Relaxed structures from a DFT study of an N dangling bond (backed by two Si) near the interface of Si3N4 on Si(001)

They can include metastable forms and reference structures, such as a clean host or a free molecule. Learned potentials proposed many of the starting structures, and made any amorphous part.

A reaction's end (H17N72Si163, net moment 1 μB), relaxed in r2SCAN:
252
Lattice="11.5491 0 0 0 11.5491 0 0.5542 0.4135 28.1478" pbc="T T T"
N 6.871 3.537 0.029
Si 6.562 8.956 0.02
N 11.416 5.023 0.094
N 6.567 10.645 0.123
H 0.098 5.999 0.237
N 4.037 3.93 0.453
N 4.16 0.231 0.569
Si 9.722 0.452 0.786
Si 9.929 4.559 0.961
Si 9.718 8.472 0.952
Si 2.481 3.454 1.125
Si 5.639 3.802 1.199
Si 2.552 11.524 1.225
Si 2.817 7.726 1.321
Si 5.649 11.418 1.401
Si 5.215 7.841 1.534
Si 9.967 2.369 2.215
Si 2.128 5.664 2.338
Si 9.771 6.392 2.372
Si 5.882 5.812 2.498
Si 9.634 10.198 2.486
Si 5.993 1.922 2.57
Si 2.165 9.638 2.573
Si 2.268 1.81 2.701
Si 5.716 9.679 2.924
Si 8.036 2.163 3.721
Si 0.186 6.054 3.693
Si 0.203 2.148 3.784
Si 7.873 6.05 3.762
Si 0.1 9.883 3.764
Si 3.968 5.772 3.883
Si 7.822 9.852 3.949
Si 4.148 1.932 4.048
Si 3.84 9.74 4.216
Si 0.182 4.111 5.111
Si 7.929 4.081 5.114
Si 0.167 7.925 5.142
Si 0.165 0.225 5.194
Si 7.895 0.273 5.225
Si 7.853 7.886 5.238
Si 4.047 3.928 5.3
Si 3.954 7.699 5.316
Si 4.006 0.124 5.492
Si 9.828 4.059 6.516
Si 9.809 0.181 6.6
Si 2.065 4.031 6.562
Si 6.022 4.031 6.559
Si 5.933 7.84 6.598
Si 2.023 7.85 6.61
Si 9.808 7.861 6.551
Si 2.013 0.204 6.686
Si 6.014 0.186 6.683
Si 9.812 2.151 7.918
Si 9.812 5.95 7.937
Si 5.978 2.146 7.98
Si 2.04 2.154 7.986
Si 2.057 5.934 7.958
Si 5.968 5.93 7.959
Si 2.07 9.771 7.974
Si 5.974 9.757 7.974
Si 9.807 9.771 7.952
Si 7.91 2.15 9.317
Si 4.01 2.155 9.294
Si 11.688 2.151 9.349
Si 7.889 5.949 9.313
Si 11.712 5.935 9.335
Si 4.01 5.958 9.285
Si 7.886 9.739 9.341
Si 4.021 9.773 9.305
Si 11.717 9.745 9.351
Si 4.02 0.184 10.593
Si 7.892 0.182 10.604
Si 11.722 0.176 10.626
Si 4 4.07 10.679
Si 7.88 4.064 10.716
Si 11.719 4.062 10.74
Si 4.017 7.846 10.698
Si 7.874 7.819 10.741
Si 11.732 7.82 10.746
Si 5.95 0.221 11.924
Si 2.109 0.202 11.959
Si 5.915 4.086 12.044
Si 9.803 11.672 11.966
Si 2.113 4.08 12.095
Si 9.8 4.074 12.091
Si 2.124 7.827 12.123
Si 5.919 7.825 12.101
Si 9.801 7.782 12.108
Si 2.151 2.103 13.349
Si 5.881 2.124 13.313
Si 9.811 2.06 13.264
Si 2.081 9.852 13.332
Si 5.982 9.866 13.276
Si 9.805 9.759 13.35
Si 2.146 5.929 13.603
Si 5.884 5.91 13.563
Si 9.806 5.918 13.594
Si 7.855 2.025 14.527
Si 11.736 2.024 14.594
Si 4.054 10.014 14.582
Si 7.87 9.733 14.675
Si 11.716 9.771 14.718
Si 4.025 2.203 14.798
Si 7.815 5.842 14.924
Si 11.769 5.92 14.99
Si 4.029 5.915 15.124
Si 7.867 11.717 15.91
Si 4.131 8.206 15.977
Si 11.642 11.724 16.015
Si 4.019 0.283 16.12
Si 7.87 3.74 16.08
Si 11.729 3.788 16.1
Si 7.785 7.865 16.145
Si 11.849 7.973 16.25
Si 4.006 3.805 16.597
H 9.621 9.784 17.121
Si 9.69 0.678 17.291
Si 9.806 3.157 17.284
Si 9.751 8.299 17.317
Si 2.377 8.671 17.408
Si 6.043 11.705 17.385
Si 1.994 11.784 17.409
Si 5.919 8.523 17.47
Si 6.184 3.224 17.665
Si 1.816 3.308 17.75
N 6.084 10.136 18.155
N 2.105 10.242 18.254
N 6.304 1.542 18.439
N 1.616 1.632 18.48
N 2.796 7.424 18.543
N 5.665 7.389 18.738
N 9.823 3.991 18.862
N 6.669 4.32 18.939
N 1.355 4.519 18.948
H 11.616 7.189 18.901
H 6.726 10.096 18.955
H 6.478 6.885 19.076
N 4.046 5.089 19.444
Si 4.212 6.816 19.425
N 11.135 9.887 19.45
Si 9.925 11.149 19.419
Si 1.386 7.33 19.548
Si 9.824 8.714 19.626
Si 8.238 4.067 19.669
Si 11.345 4.25 19.761
Si 1.251 10.14 19.804
Si 0.773 1.363 20.063
N 8.745 10.075 20.126
N 10.659 0.864 20.243
Si 6.421 1.685 20.212
Si 5.419 4.32 20.265
Si 2.505 4.884 20.28
H 10.038 1.644 20.439
N 7.819 2.623 20.618
N 1.671 8.73 20.553
N 5.088 2.673 20.652
N 0.49 2.917 20.657
N 1.775 6.331 20.818
N 1.59 11.531 20.809
H 3.99 10.188 20.893
N 9.299 7.762 20.985
N 8.431 5.053 21.053
N 4.202 7.169 21.188
N 10.979 5.082 21.264
H 6.046 8.457 21.339
N 6.003 0.552 21.501
Si 2.623 7.703 21.535
Si 8.33 9.198 21.595
N 5.857 5.039 21.703
Si 9.598 6.144 21.669
N 6.609 9.216 21.727
N 3.06 4.356 21.82
N 3.988 10.384 21.895
Si 11.233 3.494 22.042
Si 8.223 3.644 21.997
Si 4.882 1.801 22.13
Si 4.419 5.655 22.197
Si 2.659 11.469 22.231
Si 5.7 10.571 22.28
N 3.17 1.563 22.368
N 9.748 2.827 22.373
H 11.608 8.777 22.483
Si 2.493 3.1 22.824
H 11.027 11.575 22.796
N 11.316 7.984 23.043
N 2.421 8.074 23.116
N 0.804 3.018 23.212
N 8.966 9.541 23.224
N 9.3 6.42 23.411
N 7.97 3.822 23.729
N 8.22 0.949 23.849
N 5.439 2.033 23.8
Si 9.823 8.085 23.815
N 2.097 10.833 23.809
N 10.892 11.525 23.805
Si 9.089 2.434 23.885
N 4.23 5.948 23.908
Si 1.109 7.424 23.92
N 6.045 10.827 24.001
N 1.354 5.783 24.084
Si 9.225 11.086 24.162
H 4.433 7.91 24.263
Si 2.672 9.241 24.312
Si 6.585 0.886 24.426
N 3.071 3.521 24.371
H 0.592 5.267 24.512
Si 8.386 5.343 24.466
Si 2.835 5.202 24.712
N 4.301 8.818 24.705
Si 11.968 2.734 24.832
Si 0.798 11.535 24.765
N 7.048 6.318 24.896
Si 4.466 2.799 25.046
Si 5.504 5.638 24.999
N 10.258 2.51 25.068
N 1.407 8.424 25.324
Si 5.555 9.775 25.28
N 1.282 1.481 25.535
N 10.099 8.394 25.548
N 5.247 4.134 25.781
N 8.815 10.841 25.848
N 11.938 4.075 25.901
N 9.117 4.908 26.007
N 11.889 10.708 26.141
N 6.582 1.012 26.181
Si 10.294 3.73 26.235
Si 11.666 9.028 26.248
N 3.927 1.732 26.304
N 6.987 8.844 26.29
Si 8.825 9.227 26.341
Si 6.766 7.075 26.446
N 2.815 5.33 26.468
N 4.762 10.578 26.533
N 5.194 6.515 26.573
Si 2.308 1.716 26.922
Si 5.041 0.64 26.986
Si 4.442 5.057 27.049
H 4.026 10.049 26.979
Si 8.006 11.941 27.014
Si 1.421 4.573 27.139
H 10.229 3.275 27.626
Si 8.585 5.096 27.668
N 7.783 6.59 27.706
Si 12.007 11.067 27.813
N 9.039 1.323 27.904
N 2.056 3.179 27.931
H 2.982 8.321 28.041
N 11.612 9.241 28.025
N 2.04 11.884 27.991
H 7.756 2.981 28.108
H 8.387 7.318 28.074
N 8.848 9.008 28.058

A reaction's end (H19N72Si163, net moment 1 μB), relaxed in HSE06:
254
Lattice="11.5491 0 0 0 11.5491 0 0.5542 0.4135 28.1478" pbc="T T T"
N 6.873 3.531 0.028
N 11.425 4.996 0.101
N 6.55 10.634 0.104
H 0.077 5.982 0.209
N 4.038 3.933 0.446
N 4.151 0.224 0.553
Si 9.708 0.443 0.771
Si 9.714 8.473 0.93
Si 9.932 4.542 0.957
Si 2.486 3.45 1.112
Si 5.637 3.799 1.189
Si 2.546 11.52 1.208
Si 2.822 7.719 1.33
Si 5.638 11.407 1.382
Si 5.217 7.835 1.53
Si 9.961 2.356 2.202
Si 2.129 5.653 2.33
Si 9.775 6.386 2.354
Si 5.884 5.806 2.489
Si 9.634 10.193 2.471
Si 5.987 1.913 2.554
Si 2.168 9.637 2.566
Si 2.267 1.804 2.687
Si 5.714 9.675 2.913
Si 8.032 2.154 3.706
Si 0.187 6.048 3.68
Si 7.878 6.045 3.748
Si 0.2 2.141 3.769
Si 0.1 9.878 3.75
Si 3.969 5.767 3.871
Si 7.822 9.848 3.935
Si 4.146 1.926 4.037
Si 3.84 9.74 4.207
Si 0.18 4.105 5.096
Si 7.929 4.074 5.099
Si 0.169 7.92 5.127
Si 0.164 0.22 5.18
Si 7.895 0.267 5.211
Si 7.854 7.881 5.223
Si 4.048 3.923 5.288
Si 3.955 7.695 5.3
Si 4.006 0.121 5.484
Si 2.064 4.027 6.547
Si 6.024 4.026 6.545
Si 9.828 4.053 6.501
Si 9.809 7.857 6.535
Si 9.809 0.176 6.586
Si 2.024 7.848 6.595
Si 5.934 7.837 6.583
Si 2.011 0.202 6.674
Si 6.016 0.183 6.67
Si 9.813 2.146 7.904
Si 2.058 5.93 7.942
Si 5.969 5.926 7.943
Si 9.813 5.946 7.92
Si 9.808 9.766 7.936
Si 5.979 2.142 7.966
Si 2.04 2.151 7.973
Si 2.071 9.768 7.96
Si 5.975 9.753 7.96
Si 7.911 2.147 9.303
Si 11.687 2.148 9.334
Si 4.011 2.152 9.279
Si 7.89 5.946 9.297
Si 11.713 5.933 9.319
Si 4.012 5.955 9.268
Si 7.888 9.734 9.326
Si 11.717 9.741 9.336
Si 4.022 9.769 9.289
Si 4.021 0.18 10.577
Si 7.893 0.179 10.588
Si 11.723 0.172 10.609
Si 4.002 4.067 10.663
Si 7.882 4.061 10.7
Si 11.719 4.059 10.723
Si 4.019 7.843 10.682
Si 7.875 7.816 10.726
Si 11.734 7.817 10.731
Si 2.11 0.199 11.941
Si 5.951 0.217 11.908
Si 9.804 11.669 11.95
Si 5.918 4.084 12.028
Si 2.114 4.079 12.076
Si 9.801 4.073 12.076
Si 2.126 7.823 12.107
Si 5.92 7.821 12.086
Si 9.803 7.778 12.092
Si 9.812 2.057 13.247
Si 2.151 2.102 13.329
Si 5.882 2.121 13.294
Si 2.083 9.849 13.314
Si 9.807 9.756 13.334
Si 5.986 9.862 13.26
Si 5.886 5.907 13.548
Si 2.146 5.925 13.585
Si 9.807 5.916 13.58
Si 7.856 2.022 14.51
Si 11.737 2.026 14.576
Si 4.057 10.01 14.563
Si 7.874 9.729 14.661
Si 11.719 9.77 14.699
Si 4.025 2.2 14.776
Si 7.817 5.841 14.911
Si 11.77 5.92 14.974
Si 4.029 5.905 15.104
Si 7.874 11.715 15.893
Si 4.131 8.197 15.953
Si 11.65 11.725 15.993
Si 4.025 0.282 16.099
Si 7.868 3.734 16.063
Si 11.724 3.788 16.085
Si 7.791 7.865 16.135
Si 11.853 7.976 16.233
Si 4.003 3.798 16.576
H 9.63 9.802 17.098
Si 9.702 0.677 17.266
Si 9.801 3.152 17.273
Si 9.761 8.315 17.302
Si 5.912 8.519 17.45
Si 2.381 8.675 17.386
Si 6.049 11.701 17.366
Si 2.001 11.787 17.388
Si 6.183 3.211 17.646
Si 1.811 3.306 17.732
N 6.077 10.131 18.127
N 2.12 10.245 18.227
N 6.309 1.537 18.419
N 1.62 1.634 18.455
N 2.795 7.424 18.519
N 5.65 7.384 18.714
N 9.808 3.984 18.85
N 6.655 4.311 18.917
N 1.34 4.514 18.929
H 11.619 7.219 18.87
H 6.67 10.086 18.96
H 6.466 6.897 19.064
N 4.026 5.082 19.416
Si 4.201 6.808 19.406
N 11.165 9.879 19.414
Si 9.956 11.14 19.384
Si 1.39 7.342 19.524
Si 9.852 8.713 19.616
Si 8.223 4.069 19.661
Si 11.333 4.242 19.744
Si 1.275 10.143 19.778
Si 0.784 1.363 20.037
N 8.79 10.075 20.105
N 10.677 0.859 20.207
Si 6.405 1.698 20.192
Si 5.39 4.295 20.225
Si 2.486 4.887 20.256
H 10.055 1.631 20.423
N 1.697 8.735 20.53
N 7.794 2.639 20.612
N 5.046 2.655 20.604
N 0.487 2.914 20.639
N 1.763 6.336 20.793
N 1.606 11.536 20.782
H 3.984 10.178 20.898
N 8.422 5.061 21.045
N 9.313 7.767 20.974
N 10.969 5.072 21.245
N 4.199 7.141 21.172
H 6.056 8.511 21.372
N 6.003 0.592 21.5
Si 2.625 7.692 21.517
Si 8.342 9.214 21.565
N 6.617 9.324 21.616
N 5.817 4.969 21.682
Si 9.601 6.145 21.665
N 3.039 4.358 21.801
N 3.993 10.407 21.89
Si 11.223 3.489 22.022
Si 8.213 3.65 21.988
Si 4.871 1.82 22.113
Si 4.392 5.617 22.175
H 6.831 6.663 22.16
Si 2.657 11.479 22.215
Si 5.701 10.616 22.257
N 3.163 1.572 22.357
N 9.738 2.82 22.35
H 11.615 8.774 22.473
H 7.037 7.224 22.611
Si 2.48 3.103 22.81
H 11.011 11.578 22.788
N 11.32 7.98 23.026
N 2.422 8.074 23.095
N 0.795 3.024 23.195
N 8.962 9.532 23.207
N 9.334 6.404 23.418
N 7.981 3.823 23.72
N 8.218 0.95 23.846
N 5.431 2.036 23.787
Si 9.829 8.081 23.797
N 2.083 10.84 23.784
N 10.878 11.526 23.795
Si 9.093 2.432 23.87
N 4.237 5.933 23.89
Si 1.113 7.425 23.907
N 6.045 10.83 23.986
N 1.363 5.787 24.086
Si 9.214 11.08 24.153
H 4.419 7.914 24.252
Si 2.665 9.251 24.284
Si 6.579 0.889 24.414
N 3.061 3.516 24.357
H 0.606 5.271 24.517
Si 8.407 5.334 24.47
Si 2.843 5.198 24.706
N 4.294 8.826 24.685
Si 0.789 11.539 24.747
Si 11.973 2.74 24.816
N 7.061 6.285 24.918
N 10.265 2.521 25.049
Si 4.455 2.791 25.034
Si 5.505 5.627 24.992
N 1.403 8.439 25.298
Si 5.552 9.776 25.261
N 1.278 1.481 25.518
N 10.098 8.401 25.529
N 5.23 4.127 25.771
N 8.799 10.833 25.834
N 11.943 4.074 25.89
N 9.128 4.901 26.013
N 11.882 10.715 26.124
N 6.572 1.007 26.168
Si 10.303 3.722 26.232
Si 11.659 9.038 26.223
N 3.921 1.718 26.287
N 6.983 8.831 26.278
Si 8.819 9.221 26.326
Si 6.766 7.059 26.447
N 2.814 5.326 26.461
N 4.765 10.567 26.522
N 5.191 6.505 26.558
Si 2.305 1.709 26.908
Si 5.037 0.63 26.972
Si 4.438 5.049 27.039
H 4.026 10.037 26.958
Si 7.994 11.932 27.002
Si 1.426 4.561 27.131
H 10.242 3.251 27.622
Si 8.586 5.088 27.667
N 7.779 6.581 27.714
Si 11.995 11.067 27.796
N 9.025 1.31 27.893
N 2.067 3.171 27.92
N 8.841 9.001 28.041
N 11.602 9.248 28
N 2.028 11.882 27.98
H 7.755 2.976 28.104
H 8.382 7.313 28.074
H 2.987 8.315 28.052
Si 7.108 9.359 28.142

A reaction's end (H19N72Si163, net moment 1 μB), relaxed in HSE06:
254
Lattice="11.5491 0 0 0 11.5491 0 0.5542 0.4135 28.1478" pbc="T T T"
N 6.86 3.526 0.036
Si 6.546 8.939 0.032
N 11.402 5.005 0.107
N 6.536 10.627 0.121
H 0.083 5.979 0.257
N 4.036 3.939 0.465
N 4.144 0.219 0.572
Si 9.698 0.45 0.801
Si 9.917 4.545 0.979
Si 9.709 8.467 0.964
Si 2.482 3.458 1.143
Si 5.636 3.796 1.213
Si 2.538 11.517 1.235
Si 2.812 7.719 1.345
Si 5.63 11.405 1.41
Si 5.205 7.826 1.553
Si 9.958 2.36 2.217
Si 2.123 5.654 2.346
Si 9.768 6.384 2.37
Si 5.882 5.801 2.51
Si 9.628 10.199 2.483
Si 5.983 1.91 2.573
Si 2.163 9.636 2.581
Si 2.263 1.802 2.704
Si 5.711 9.672 2.93
Si 8.028 2.153 3.722
Si 0.181 6.048 3.699
Si 0.195 2.142 3.786
Si 7.873 6.045 3.769
Si 0.097 9.877 3.767
Si 3.963 5.765 3.886
Si 7.822 9.842 3.951
Si 4.142 1.925 4.056
Si 3.837 9.731 4.224
Si 0.178 4.103 5.108
Si 7.927 4.072 5.112
Si 0.166 7.919 5.139
Si 0.162 0.218 5.191
Si 7.892 0.263 5.223
Si 7.851 7.88 5.239
Si 4.045 3.922 5.3
Si 3.947 7.693 5.314
Si 4.003 0.118 5.495
Si 9.825 4.052 6.514
Si 9.807 0.172 6.598
Si 2.06 4.025 6.559
Si 6.02 4.026 6.556
Si 2.019 7.84 6.61
Si 5.929 7.832 6.595
Si 9.808 7.852 6.55
Si 2.009 0.196 6.685
Si 6.013 0.179 6.681
Si 9.812 2.144 7.913
Si 9.811 5.942 7.934
Si 9.805 9.761 7.948
Si 2.038 2.147 7.981
Si 5.981 2.141 7.972
Si 2.052 5.925 7.956
Si 5.967 5.925 7.955
Si 5.972 9.748 7.969
Si 2.066 9.761 7.97
Si 4.012 2.146 9.282
Si 7.91 2.144 9.312
Si 11.687 2.144 9.344
Si 4.008 5.949 9.28
Si 7.886 5.941 9.309
Si 11.71 5.925 9.334
Si 7.884 9.731 9.336
Si 11.716 9.738 9.348
Si 4.019 9.767 9.299
Si 4.022 0.181 10.584
Si 7.893 0.177 10.596
Si 11.718 0.169 10.62
Si 4.003 4.058 10.668
Si 7.881 4.058 10.71
Si 11.719 4.052 10.737
Si 4.016 7.84 10.693
Si 7.872 7.812 10.736
Si 11.728 7.811 10.742
Si 2.111 0.201 11.944
Si 5.952 0.216 11.916
Si 5.914 4.074 12.036
Si 9.8 11.666 11.959
Si 2.12 4.063 12.084
Si 9.799 4.063 12.083
Si 2.122 7.823 12.115
Si 5.918 7.821 12.096
Si 9.797 7.777 12.103
Si 5.88 2.117 13.309
Si 9.803 2.052 13.261
Si 9.799 9.754 13.346
Si 2.084 9.855 13.315
Si 5.981 9.864 13.272
Si 2.144 2.091 13.35
Si 2.159 5.913 13.58
Si 5.883 5.902 13.551
Si 9.807 5.908 13.583
Si 7.852 2.013 14.525
Si 11.721 2.012 14.589
Si 4.052 10.014 14.568
Si 7.868 9.732 14.673
Si 11.719 9.786 14.695
Si 4.024 2.181 14.789
Si 7.814 5.831 14.906
Si 11.783 5.898 14.954
Si 4.033 5.918 15.112
Si 7.845 11.715 15.921
Si 4.154 8.217 15.974
Si 11.631 11.721 16.024
Si 4.012 0.268 16.128
Si 7.864 3.731 16.076
Si 11.717 3.779 16.092
Si 7.795 7.851 16.13
Si 0.397 7.96 16.168
Si 3.997 3.798 16.566
Si 9.831 8.246 17.21
H 9.649 9.736 17.165
Si 9.669 0.674 17.29
Si 9.794 3.146 17.283
Si 2.386 8.684 17.389
Si 6.029 11.696 17.39
Si 1.983 11.784 17.395
Si 5.94 8.521 17.469
Si 6.17 3.207 17.647
Si 1.811 3.307 17.724
N 6.087 10.127 18.176
N 2.074 10.239 18.247
N 6.276 1.545 18.459
N 1.638 1.643 18.472
N 2.778 7.439 18.541
H 8.564 8.384 18.613
N 5.653 7.368 18.736
H 6.38 6.665 18.82
H 11.586 7.187 18.829
N 9.805 3.988 18.871
N 6.649 4.327 18.943
N 1.337 4.521 18.928
H 6.786 10.099 18.924
N 4.017 5.096 19.428
Si 4.175 6.832 19.404
N 11.067 9.866 19.403
Si 9.908 11.178 19.431
Si 1.344 7.321 19.505
Si 8.226 4.062 19.67
Si 9.711 8.756 19.658
Si 11.332 4.25 19.754
Si 1.195 10.132 19.77
Si 0.8 1.376 20.036
N 10.693 0.894 20.197
Si 6.413 1.691 20.22
Si 5.368 4.302 20.187
Si 2.469 4.892 20.253
N 8.762 10.17 20.262
H 10.075 1.667 20.413
N 1.594 8.72 20.528
N 7.822 2.622 20.616
N 5.104 2.708 20.703
N 0.519 2.934 20.656
N 1.731 6.327 20.794
N 1.575 11.52 20.788
H 3.991 10.242 20.878
N 9.268 7.781 21.024
N 8.391 5.05 21.083
H 6.12 8.633 21.103
N 4.136 7.174 21.175
N 10.941 5.066 21.264
N 5.983 0.566 21.507
Si 2.55 7.72 21.51
H 6.521 5.789 21.6
N 5.773 5.113 21.657
Si 9.587 6.157 21.691
Si 8.335 9.242 21.667
N 3.088 4.379 21.804
N 6.609 9.225 21.77
N 3.978 10.405 21.885
Si 11.248 3.489 22.038
Si 8.305 3.589 21.99
Si 4.876 1.794 22.154
Si 4.274 5.707 22.202
Si 2.637 11.474 22.214
N 3.158 1.576 22.345
Si 5.686 10.582 22.299
N 9.785 2.768 22.371
H 11.575 8.732 22.478
Si 2.499 3.11 22.824
H 11.003 11.578 22.814
N 11.293 7.952 23.056
N 2.393 8.082 23.099
N 0.818 3.049 23.213
N 8.954 9.532 23.285
N 9.276 6.412 23.426
N 7.999 3.801 23.7
N 5.43 2.027 23.815
Si 9.811 8.073 23.848
N 2.08 10.844 23.791
N 10.878 11.53 23.822
N 8.22 0.941 23.874
Si 9.109 2.408 23.898
N 4.212 5.944 23.91
Si 1.1 7.426 23.933
N 6.043 10.826 24.008
N 1.359 5.787 24.101
H 4.416 7.927 24.241
Si 9.223 11.08 24.206
Si 2.654 9.255 24.297
Si 6.581 0.88 24.449
N 3.074 3.52 24.368
H 0.602 5.274 24.539
Si 8.385 5.315 24.481
Si 2.826 5.194 24.745
N 4.286 8.833 24.68
Si 11.989 2.748 24.836
Si 0.792 11.543 24.772
N 7.035 6.283 24.892
Si 5.482 5.635 25.016
N 10.282 2.52 25.063
Si 4.456 2.786 25.067
N 1.397 8.442 25.314
Si 5.548 9.769 25.286
N 1.29 1.485 25.532
N 10.096 8.392 25.567
N 5.221 4.134 25.785
N 11.945 4.083 25.905
N 8.802 10.833 25.875
N 9.11 4.88 26.012
N 11.887 10.716 26.145
N 6.568 1.002 26.192
Si 10.305 3.721 26.25
N 3.919 1.719 26.311
N 6.976 8.831 26.284
Si 11.658 9.041 26.257
Si 6.762 7.064 26.443
Si 8.813 9.219 26.361
N 2.808 5.329 26.487
N 4.746 10.567 26.529
N 5.184 6.511 26.563
Si 2.303 1.711 26.94
Si 5.031 0.623 27.002
H 4.026 10.03 26.989
Si 7.988 11.931 27.042
Si 4.434 5.055 27.068
Si 1.416 4.564 27.163
H 10.249 3.239 27.631
Si 8.577 5.078 27.679
N 7.781 6.576 27.692
Si 11.986 11.076 27.823
N 9.014 1.321 27.916
N 2.063 3.175 27.939
N 11.591 9.254 28.022
N 2.024 11.882 27.999
H 7.755 2.973 28.131
H 8.372 7.309 28.071
H 2.987 8.318 28.063
N 8.829 8.99 28.068
